Relaxed surfaces of CaAl4O7 (C2/c)

Miller indices refer to the conventional cell with roughly a = 12.9 Å, b = 8.9 Å, c = 5.4 Å, beta = 106.9°. A slab's termination, or an adsorbate's site, needn't be the most stable one. Unless it was free, the lattice is the bulk crystal's, which may come from another functional.

A (111) slab (24 Al, 6 Ca and 42 O atoms), relaxed in r2SCAN with the first 26 atoms held:
72
Lattice="7.8106 0 0 3.7688 9.7089 0 0 0 27.8392" pbc="T T F"
Ca 6.975 4.684 11.733
Ca 5.659 0.523 12.176
Al 0.917 1.432 12.423
O 4.917 2.74 12.469
O 2.681 4.434 12.622
Al 10.1 6.174 12.72
O 8.359 6.373 12.811
O 5.979 8.011 12.808
O 7.817 0.034 12.987
Al 7.539 7.697 13.621
Al 4.454 8.304 13.711
O 3.328 6.99 13.832
O 1.493 2.195 13.871
O 6.538 4.373 14.007
O 8.373 9.167 13.969
Al 5.412 3.059 14.128
Al 2.327 3.665 14.218
O 6.091 1.619 14.852
O 3.887 3.352 15.031
O 9.318 4.99 15.028
Al 7.576 5.189 15.119
O 7.185 6.929 15.217
Al 5.18 0.222 15.416
O 4.949 8.623 15.37
Ca 0.438 1.131 15.663
Ca 2.891 6.679 16.106
Ca 4.83 8.951 8.304
O 4.763 6.35 8.546
O 9.225 8.047 8.705
O 3.098 0.292 8.799
O 0.698 1.413 8.948
O 6.446 3.611 9.147
Al 5.96 5.232 9.196
Al 8.475 9.504 9.279
Al 2.288 1.627 9.689
Al 7.096 2.128 9.74
O 5.831 0.924 9.905
O 7.37 6.03 9.918
O 3.062 3.095 10.062
Al 8.708 7.106 10.081
Al 4.053 6.637 10.155
O 4.813 8.197 10.378
O 4.855 5.182 10.865
O 10.251 6.641 10.932
O 7.947 8.6 10.894
Al 6.193 8.796 11.236
O 2.203 0.828 11.353
O 7.664 2.418 11.431
Al 3.866 3.732 11.423
Al 6 7.631 16.416
O 10.012 8.944 16.408
O 3.894 0.826 16.486
Al 3.673 2.567 16.603
O 1.919 2.762 16.946
O 7.425 4.721 16.908
O 5.011 6.181 16.974
O 5.053 3.166 17.461
Al 5.813 4.726 17.684
Al 8.968 4.257 17.758
O 6.804 8.268 17.777
O 8.077 0.73 17.934
O 2.496 5.333 17.922
Al 10.58 9.235 18.099
Al 3.809 0.027 18.15
Al 1.391 1.859 18.561
Al 3.906 6.131 18.643
O 3.42 7.752 18.693
O 5.4 0.241 18.891
O 3 1.361 19.04
O 8.452 3.316 19.134
O 5.103 5.013 19.293
Ca 5.036 2.412 19.535

A (31-1) slab (40 Al, 10 Ca and 70 O atoms), relaxed in r2SCAN:
120
Lattice="8.414 0 0 -2.335 10.1496 0 0 0 33.6558" pbc="T T F"
O 3.461 9.185 8.23
O 5.465 3.942 8.74
O -0.587 6.535 8.901
O 7.716 1.432 9.05
Al 6.593 5.204 9.112
Al 4.771 9.948 9.103
O -2.037 9.221 9.361
Al 2.58 8.666 9.627
Ca 1.655 0.886 9.73
O 5.526 6.487 9.787
Al -1.565 7.653 9.835
O 2.678 6.995 10.046
O 3.772 1.834 10.077
Al 4.657 3.329 10.111
O -0.745 4.274 10.117
Ca 1.014 5.565 10.246
Al 7.592 2.578 10.316
O 1.073 9.331 10.509
O 3.688 9.751 10.624
Al 4.106 6.318 10.762
Al 4.775 0.764 11.046
O 3.907 4.589 11.05
O 0.7 2.336 11.192
O 6.045 2.309 11.314
O -1.051 7.677 11.601
Al 0.322 8.773 12.073
O 4.529 7.142 12.239
O 1.336 5.02 12.445
Al 1.058 3.283 12.618
O 4.47 0.491 12.725
Al 6.156 7.098 12.893
O -0.458 10.121 13.002
Al 6.578 2.028 13.084
O 1.351 7.836 13.084
O 7.303 0.483 13.372
O 2.503 2.729 13.398
Ca 4.054 4.513 13.36
O -0.496 3.179 13.509
O 6.223 5.465 13.484
Ca 3.503 8.804 13.453
Al 3.123 1.139 13.614
Al 1.414 6.222 13.71
Al -1.957 10.007 14.022
O 5.329 2.678 14.116
O 6.229 8.273 14.19
Al 7.288 4.539 14.467
O 2.946 6.131 14.55
O 0.199 5.688 14.906
O 3.555 0.941 15.334
O 0.779 0.546 15.591
Al 4.898 2.09 15.704
O 3.745 8.564 15.866
O 6.821 3.986 16.066
Al 3.389 6.851 16.068
Al 2.295 0.421 16.485
O 4.184 3.456 16.603
Al 0.577 5.516 16.637
Ca 6.366 7.997 16.572
O 6.043 1.227 16.655
O 4.87 6.203 16.69
O 1.209 3.946 16.965
Al 5.502 4.633 17.019
O 0.036 8.922 17.001
Ca -0.287 2.152 17.084
O 1.895 6.694 17.052
Al 3.784 9.729 17.171
Al 2.69 3.298 17.588
O -0.742 6.164 17.59
O 2.334 1.586 17.789
Al 1.181 8.06 17.951
O 5.3 9.604 18.065
O 2.524 9.209 18.322
O 5.88 4.462 18.75
O 3.133 4.018 19.106
Al -1.209 5.61 19.189
O -0.15 1.877 19.465
O 0.75 7.472 19.54
Al 8.036 0.142 19.634
Al 4.665 3.927 19.946
Al 2.956 9.01 20.041
O 6.575 6.97 20.147
Ca 2.576 1.345 20.203
O -0.144 4.685 20.172
Ca 2.025 5.636 20.296
O 3.576 7.421 20.258
O -1.224 9.667 20.283
O 4.728 2.314 20.572
Al -0.499 8.122 20.572
O 6.537 0.028 20.654
Al -0.077 3.052 20.763
O 1.609 9.658 20.93
Al 5.021 6.866 21.038
O 4.743 5.13 21.211
O 1.55 3.008 21.416
Al 5.757 1.377 21.583
O 7.13 2.473 22.055
O 0.034 7.84 22.342
O 5.379 7.813 22.464
O 2.172 5.561 22.605
Al 1.304 9.386 22.61
Al 1.973 3.832 22.894
O 2.391 0.399 23.032
O 5.006 0.819 23.147
Al -1.513 7.572 23.34
Ca 5.065 4.584 23.41
O 6.824 5.876 23.539
Al 1.422 6.821 23.545
O 3.401 3.154 23.61
O 2.307 8.316 23.579
Al 7.644 2.497 23.821
O 0.553 3.663 23.869
Ca 4.424 9.264 23.926
Al 3.499 1.483 24.029
O 8.116 0.928 24.294
Al -0.514 4.946 24.544
Al 1.308 0.202 24.552
O -1.637 8.718 24.606
O 6.666 3.614 24.755
O 0.614 6.208 24.915
O 2.618 0.965 25.426

A (101) slab (40 Al, 10 Ca and 70 O atoms), relaxed in r2SCAN:
120
Lattice="8.8755 0 0 0 15.3213 0 0 0 25.6891" pbc="T T F"
O 4.407 2.947 8.058
O 0.031 10.608 8.058
O 0.093 2.238 8.229
O 4.345 9.899 8.229
O 4.144 6.91 8.281
O 0.293 14.57 8.281
Ca 2.207 2.95 8.394
Ca 2.231 10.611 8.394
Al 8.269 0.688 8.547
Al 5.045 8.349 8.547
O 6.557 0.755 8.648
Al 4.959 1.382 8.65
O 6.756 8.416 8.648
Al 8.355 9.042 8.65
O 3.832 0.142 8.839
O 6.817 4.332 8.785
O 0.878 4.764 8.763
O 0.606 7.803 8.839
O 6.496 11.992 8.785
O 3.559 12.424 8.763
Al 8.367 3.715 8.982
Al 4.947 11.375 8.982
Al 5.301 3.846 9.303
Al 8.013 11.507 9.303
Al 0.823 6.287 9.642
Al 3.615 13.947 9.642
Al 3.791 6.587 9.933
Al 0.647 14.247 9.933
O 5.098 2.297 10.374
O 4.61 5.059 10.41
O 8.216 9.958 10.374
O 8.703 12.72 10.41
O 8.653 0.46 10.48
O 4.66 8.121 10.48
O 2.248 6.441 10.645
O 2.19 14.101 10.645
O 2.221 2.239 10.693
O 2.217 9.9 10.693
O 8.401 3.214 10.761
O 4.912 10.874 10.761
O 8.454 6.049 10.926
O 4.859 13.71 10.926
Ca 6.235 0.193 10.951
Ca 7.078 7.854 10.951
Al 0.595 1.881 11.196
Al 3.843 9.541 11.196
Al 3.742 2.154 11.541
Al 0.696 9.815 11.541
Al 8.078 4.598 11.807
Al 5.235 12.259 11.807
Al 4.825 4.965 12.18
Al 8.488 12.625 12.18
O 4.127 0.747 12.508
O 6.501 4.739 12.543
O 0.311 8.408 12.508
O 6.812 12.4 12.543
O 3.901 3.535 12.714
O 0.536 11.196 12.714
Ca 1.617 6.42 12.845
O 4.151 6.42 12.845
O 0.287 14.08 12.845
Ca 2.82 14.08 12.845
O 0.536 1.644 12.975
O 3.901 9.304 12.975
O 6.812 0.439 13.146
O 6.501 8.1 13.146
O 0.311 4.431 13.181
O 4.127 12.092 13.181
Al 8.488 0.214 13.509
Al 4.825 7.875 13.509
Al 5.235 0.581 13.882
Al 8.078 8.241 13.882
Al 0.696 3.025 14.148
Al 3.742 10.685 14.148
Al 3.843 3.298 14.493
Al 0.595 10.959 14.493
Ca 7.078 4.986 14.738
Ca 6.235 12.646 14.738
O 8.454 6.79 14.764
O 4.859 14.451 14.764
O 4.912 1.965 14.928
O 8.401 9.626 14.928
O 2.217 2.939 14.996
O 2.248 6.399 15.044
O 2.221 10.6 14.996
O 2.19 14.059 15.044
O 4.66 4.718 15.21
O 8.653 12.379 15.21
O 8.703 0.12 15.279
O 8.216 2.881 15.315
O 4.61 7.78 15.279
O 5.098 10.542 15.315
Al 3.791 6.253 15.756
Al 0.647 13.914 15.756
Al 0.823 6.553 16.047
Al 3.615 14.213 16.047
Al 8.013 1.332 16.386
Al 5.301 8.993 16.386
Al 4.947 1.464 16.707
Al 8.367 9.125 16.707
O 3.559 0.415 16.926
O 6.496 0.847 16.904
O 0.606 5.037 16.85
O 0.878 8.076 16.926
O 6.817 8.508 16.904
O 3.832 12.697 16.85
Al 8.355 3.797 17.039
O 6.756 4.424 17.041
Al 4.959 11.458 17.039
O 6.557 12.084 17.041
Al 5.045 4.49 17.142
Al 8.269 12.151 17.142
Ca 2.231 2.229 17.295
Ca 2.207 9.889 17.295
O 4.144 5.93 17.408
O 0.293 13.59 17.408
O 4.345 2.941 17.46
O 0.093 10.602 17.46
O 0.031 2.232 17.632
O 4.407 9.893 17.632

A (110) slab (16 Al, 4 Ca and 28 O atoms), relaxed in r2SCAN:
48
Lattice="5.4491 0 0 1.8262 7.5941 0 0 0 28.5318" pbc="T T F"
O 2.822 6.465 7.479
Al 4.264 7.15 7.956
O 5.772 2.814 8.088
O 5.49 6.032 8.218
Ca 4.141 4.082 8.465
Al 1.664 6.324 8.783
O 2.473 1.009 8.864
Al 0.846 1.793 9.313
O 5.188 0.362 9.588
O 2.353 5.052 9.747
Al 3.656 1.084 10.231
O 4.049 2.76 10.48
O 1.34 2.408 10.901
Al 1.845 4.084 11.088
O 3.111 0.1 11.532
O 5.725 4.803 11.649
Al 4.565 3.49 11.986
O 2.989 4.232 12.463
Al 5.623 6.398 12.462
Ca 1.378 1.008 12.852
O 1.791 6.732 13.033
O 5.073 2.495 13.299
Al 2.887 5.527 13.698
O 4.512 6.171 13.81
O 2.764 1.423 14.722
Al 4.388 2.067 14.834
O 2.202 5.099 15.233
O 5.484 0.862 15.499
Ca 5.898 6.586 15.68
Al 1.652 1.197 16.07
O 4.286 3.362 16.069
Al 2.711 4.104 16.546
O 1.55 2.791 16.883
O 4.164 7.494 16.999
Al 5.431 3.51 17.443
O 5.935 5.186 17.631
O 3.226 4.834 18.052
Al 3.619 6.51 18.3
O 4.923 2.542 18.785
O 2.087 7.233 18.944
Al 6.43 5.801 19.219
Al 5.612 1.271 19.749
O 4.802 6.585 19.668
Ca 3.134 3.512 20.067
O 1.785 1.562 20.314
O 1.503 4.78 20.444
Al 3.011 0.444 20.576
O 4.454 1.129 21.052

A (11-1) slab (24 Al, 6 Ca and 42 O atoms), relaxed in r2SCAN:
72
Lattice="7.8106 0 0 1.4937 8.2803 0 0 0 29.763" pbc="T T F"
Ca 5.84 1.966 8.506
O 7.39 0.242 8.611
O 2.297 2.194 8.703
O 4.441 4.109 8.712
Al 1.234 0.869 9.216
O 7.045 3.725 9.254
Al 5.818 4.905 9.305
O 3.737 7.769 9.339
Al 3.108 3.388 9.658
O 6.328 6.51 9.768
Al 7.956 7.639 9.869
O 5.492 0.744 10.3
O 1.802 4.38 10.413
Al 4.761 7.214 10.539
Al 8.135 3.392 10.593
O 0.615 1.683 10.7
O 4.02 2.943 11.139
O 8.956 7.045 11.163
O 4.019 5.828 11.364
Al 2.233 5.713 11.512
Al 4.601 1.403 11.614
O 3.499 0.059 11.911
O 7.336 3.87 12.093
Ca 7.742 0.713 12.555
Ca 5.117 4.303 12.814
O 5.572 1.575 13.065
O 1.809 5.089 13.195
Al 8.338 3.858 13.534
Al 4.632 7.724 13.516
O 2.917 7.502 13.585
O 1.103 2.254 13.902
O 5.639 6.375 13.883
Al 2.078 6.287 14.503
Al 4.946 1.746 14.684
O 3.448 0.741 14.751
O 4.381 3.385 14.867
O 7.419 4.457 14.896
O 8.351 7.101 15.012
Al 6.853 6.096 15.079
Al 1.91 1.555 15.26
O 6.16 1.467 15.88
O 2.886 5.588 15.861
Al 7.167 0.117 16.247
O 1.071 0.34 16.178
Al 3.461 3.984 16.229
O 2.179 2.753 16.568
O 6.227 6.267 16.698
Ca 6.682 3.539 16.949
Ca 4.057 7.129 17.208
O 4.463 3.972 17.67
O 8.3 7.783 17.852
Al 7.198 6.439 18.149
Al 1.755 2.128 18.251
O 7.78 2.014 18.399
O 2.843 0.797 18.6
O 7.779 4.899 18.624
O 3.373 6.159 19.063
Al 7.038 0.627 19.224
Al 3.664 4.45 19.17
O 2.187 3.462 19.35
O 6.307 7.098 19.463
Al 3.843 0.203 19.894
O 5.471 1.332 19.995
Al 0.881 4.454 20.105
O 0.251 0.073 20.424
Al 5.981 2.936 20.458
O 4.754 4.117 20.509
Al 2.754 6.973 20.547
O 7.358 3.733 21.051
O 1.692 5.648 21.06
O 4.409 7.6 21.152
Ca 5.959 5.876 21.257

A (33-1) slab (40 Al, 10 Ca and 70 O atoms), relaxed in r2SCAN with the first 42 atoms held:
120
Lattice="7.8106 0 0 -1.0544 16.3529 0 0 0 26.4269" pbc="T T F"
O 4.5 6.678 11.153
Ca 3.967 11.106 11.274
O 0.451 12.029 11.27
Al 0.805 13.775 11.569
O -0.755 14.643 11.647
O 2.364 0.081 11.687
Al 0.622 0.048 11.903
Al 4.994 5.17 11.917
Al 3.489 7.907 11.877
Al 3.147 2.625 12.19
Al 7.036 11.118 12.216
Al 5.531 13.856 12.177
O 1.405 2.592 12.406
O 3.47 4.383 12.447
Al 1.91 5.251 12.524
O 2.263 6.997 12.823
Ca 6.558 7.92 12.819
O 6.025 12.348 12.94
O 6.121 5.649 13.147
O 4.4 8.834 13.065
O 1.639 13.846 13.078
O 4.184 1.781 13.28
O -0.199 9.937 13.349
O 4.851 14.948 13.362
O 3.226 11.435 13.487
O 0.231 0.433 13.604
Ca 2.693 15.862 13.608
Al 0.585 2.178 13.903
O 6.836 3.046 13.98
O 1.09 4.837 14.02
Al 7.159 4.805 14.237
Al 2.215 12.664 14.211
Al 3.72 9.927 14.25
Al 5.311 2.259 14.51
Al 1.873 7.381 14.524
Al 5.762 15.875 14.549
O 0.131 7.349 14.74
O 2.196 9.14 14.78
Al 0.636 10.008 14.858
O 0.989 11.753 15.157
Ca 5.284 12.677 15.152
O 5.806 0.751 15.274
O 3.907 11.269 6.988
Al 4.306 9.813 7.748
O 3.089 8.646 7.918
Al 2.796 12.261 7.86
O 0.949 12.344 8.041
O 3.182 13.953 8.038
Ca 0.734 14.56 8.094
O 6.341 16.196 8.199
O 0.294 2.77 8.324
Al 6.591 3.755 8.263
O 4.813 4.34 8.294
O 5.677 9.051 8.439
Al 0.7 1.125 8.604
O 2.256 0.413 8.699
Ca 4.234 6.661 8.801
O 5.739 2.098 8.906
O 7.244 5.221 8.86
O 1.861 6.909 9.334
Al 2.02 8.645 9.301
O 0.597 9.763 9.337
Al 6.242 0.47 9.365
O 2.807 11.513 9.492
Al 4.577 3.197 9.61
Al 1.046 11.462 9.585
Al 3.397 14.233 9.744
Al 6.783 9.125 9.777
Al 0.357 6.25 9.902
O 3.735 16.033 9.96
Al 3.168 0.435 10.177
O 1.677 14.296 10.171
O 7.614 0.891 10.541
O 3.372 2.236 10.451
O 7.201 7.602 10.534
Ca -0.086 3.248 10.797
O 2.916 9.066 10.755
O 5.54 3.869 10.923
O 4.476 13.455 10.855
O 6.143 10.219 11.002
O 0.856 5.165 11.198
O 1.639 2.265 15.229
O 3.108 13.563 15.425
O 4.765 3.56 15.504
Ca 2.581 4.181 15.63
O 4.775 10.328 15.572
O 6.335 14.716 15.672
O 2.691 6.538 15.886
O 2.049 16.18 15.893
O 6.933 5.194 15.976
Al 7.137 6.994 16.25
O -0.237 9.487 16.256
Al 2.138 1.179 16.525
O 5.515 7.749 16.466
Al 2.467 14.658 16.65
Al 5.854 9.549 16.683
Al 5.729 4.232 16.817
Al 0.395 12.321 16.841
O 6.444 12.27 16.935
O 0.633 0.521 17.093
Al 4.063 6.959 17.062
O 0.843 14.02 17.09
Al -0.58 15.137 17.126
O 4.567 5.332 17.521
Ca 6.071 0.769 17.626
O 3.062 2.208 17.567
O 0.239 7.017 17.728
Al 1.795 6.305 17.823
O 3.574 14.731 17.988
O 5.492 3.089 18.133
O 2.201 4.66 18.103
Al 3.714 3.674 18.164
O 2.91 7.587 18.228
Ca 0.706 9.222 18.333
O 6.069 9.83 18.389
O 0.491 11.439 18.386
O 6.162 15.136 18.509
Al 6.455 11.522 18.567
Al 4.945 13.97 18.679
O 5.344 12.513 19.439

A (24-1) slab (48 Al, 12 Ca and 84 O atoms), relaxed in r2SCAN with the first 54 atoms held:
144
Lattice="10.5166 0 0 2.2097 14.1253 0 0 0 26.9347" pbc="T T F"
O 6.662 5.337 11.302
O 11.298 8.582 11.323
O 4.354 7.096 11.399
O 5.395 0.26 11.523
O 3.087 2.018 11.62
O 11.177 12.899 11.599
Al 2.008 0.587 11.728
Al 4.844 1.931 11.931
Al 2.514 3.693 11.98
Al 6.748 12.919 12.107
O 8.271 3.217 12.248
O 4.052 4.505 12.219
O 5.315 9.629 12.213
Ca 8.849 0.96 12.415
O 3.031 11.383 12.361
Ca 7.647 9.781 12.514
O 5.158 13.482 12.567
O 0.664 1.112 12.716
O 1.928 6.235 12.709
O 8.225 7.523 12.68
Al 11.958 11.947 12.821
Al 3.465 7.047 12.948
Al 11.652 8.81 12.997
Al 3.971 10.154 13.201
O 2.892 8.722 13.308
O 7.528 11.967 13.33
O 11.101 10.481 13.406
O 1.625 3.645 13.529
O 5.198 2.159 13.605
O 9.834 5.403 13.626
Al 8.755 3.972 13.734
Al 1.075 5.316 13.938
Al 9.261 7.078 13.986
Al 0.769 2.178 14.113
O 10.799 7.89 14.225
O 12.062 13.013 14.219
O 4.502 6.602 14.254
O 7.569 0.643 14.367
Ca 5.079 4.345 14.421
Ca 3.877 13.166 14.52
O 9.695 2.742 14.574
O 7.411 4.497 14.722
O 8.675 9.62 14.716
O 4.455 10.908 14.687
Al 5.978 1.207 14.828
Al 10.212 10.432 14.955
Al 7.882 12.194 15.003
Al 10.718 13.539 15.207
O 1.549 1.226 15.336
O 9.639 12.107 15.315
O 7.332 13.865 15.412
O 8.372 7.03 15.535
O 1.429 5.543 15.611
O 6.065 8.788 15.633
O 1.753 10.123 7.147
O 5.24 8.278 7.442
O 7.605 5.714 7.847
Al 1.361 8.64 7.853
Ca 6.024 4.133 8.21
Ca 7.514 7.989 8.18
Al 5.086 9.911 8.223
O 2.417 7.356 8.281
Al 2.132 11.415 8.257
O 1.687 1.861 8.355
O 10.51 4.617 8.447
O 3.909 11.26 8.38
O 6.587 1.468 8.499
Al 4.145 7.394 8.545
O 6.795 10.359 8.455
O 12.218 13.208 8.588
O 10.388 8.491 8.697
Al 8.899 5.092 8.826
Al 0.622 0.571 8.927
Al 8.207 1.87 9.123
Al 0.82 3.207 9.089
O 9.939 1.905 9.205
O 4.687 5.76 9.187
O 7.955 3.621 9.445
O 8.943 12.693 9.423
O 4.321 8.969 9.593
O 11.404 11.046 9.578
Al 7.808 11.251 9.626
Al 6.331 0.28 9.862
Al 10.821 12.802 9.897
Al 10.46 9.58 10.123
O 9.103 6.155 10.228
Ca 11.416 6.339 10.227
O 8.021 0.584 10.315
O 3.676 13.97 10.273
O 6.836 7.966 10.39
O 1.534 4.026 10.548
O 8.852 10.141 10.518
Ca 4.317 11.853 10.561
O 6.591 11.88 10.722
O 5.715 2.886 10.751
Al 5.28 8.49 10.932
Al 4.881 5.454 10.953
Al 7.195 3.708 11.052
Al 7.8 6.749 11.195
Al 4.926 7.376 15.74
Al 5.531 10.418 15.883
Al 7.447 5.635 16.003
Al 7.845 8.671 15.981
O 6.136 2.245 16.212
O 7.012 11.24 16.184
Ca 8.41 2.272 16.373
O 3.875 3.984 16.417
O 11.192 10.1 16.386
O 5.891 6.159 16.544
O 4.706 13.541 16.62
O 9.05 0.156 16.662
Ca 1.31 7.786 16.708
O 3.623 7.97 16.707
Al 2.266 4.545 16.812
Al 1.905 1.323 17.038
Al 6.395 13.845 17.072
Al 4.919 2.874 17.309
O 8.406 5.156 17.342
O 1.322 3.08 17.357
O 3.784 1.432 17.511
O 4.771 10.504 17.489
O 8.04 8.365 17.747
O 2.787 12.221 17.73
Al 11.906 10.918 17.845
Al 4.519 12.255 17.812
Al 12.104 13.554 18.008
Al 3.828 9.033 18.108
O 2.339 5.634 18.237
O 0.508 0.918 18.346
Al 8.581 6.731 18.389
O 6.139 12.657 18.436
O 5.932 3.766 18.48
O 2.216 9.508 18.488
O 8.817 2.865 18.554
O 11.04 12.264 18.579
Al 10.594 2.71 18.678
Al 7.641 4.215 18.711
O 10.31 6.769 18.653
Ca 6.703 9.993 18.725
Ca 5.213 6.136 18.754
Al 11.365 5.485 19.081
O 5.121 8.412 19.088
O 7.486 5.847 19.493
O 10.974 4.002 19.788
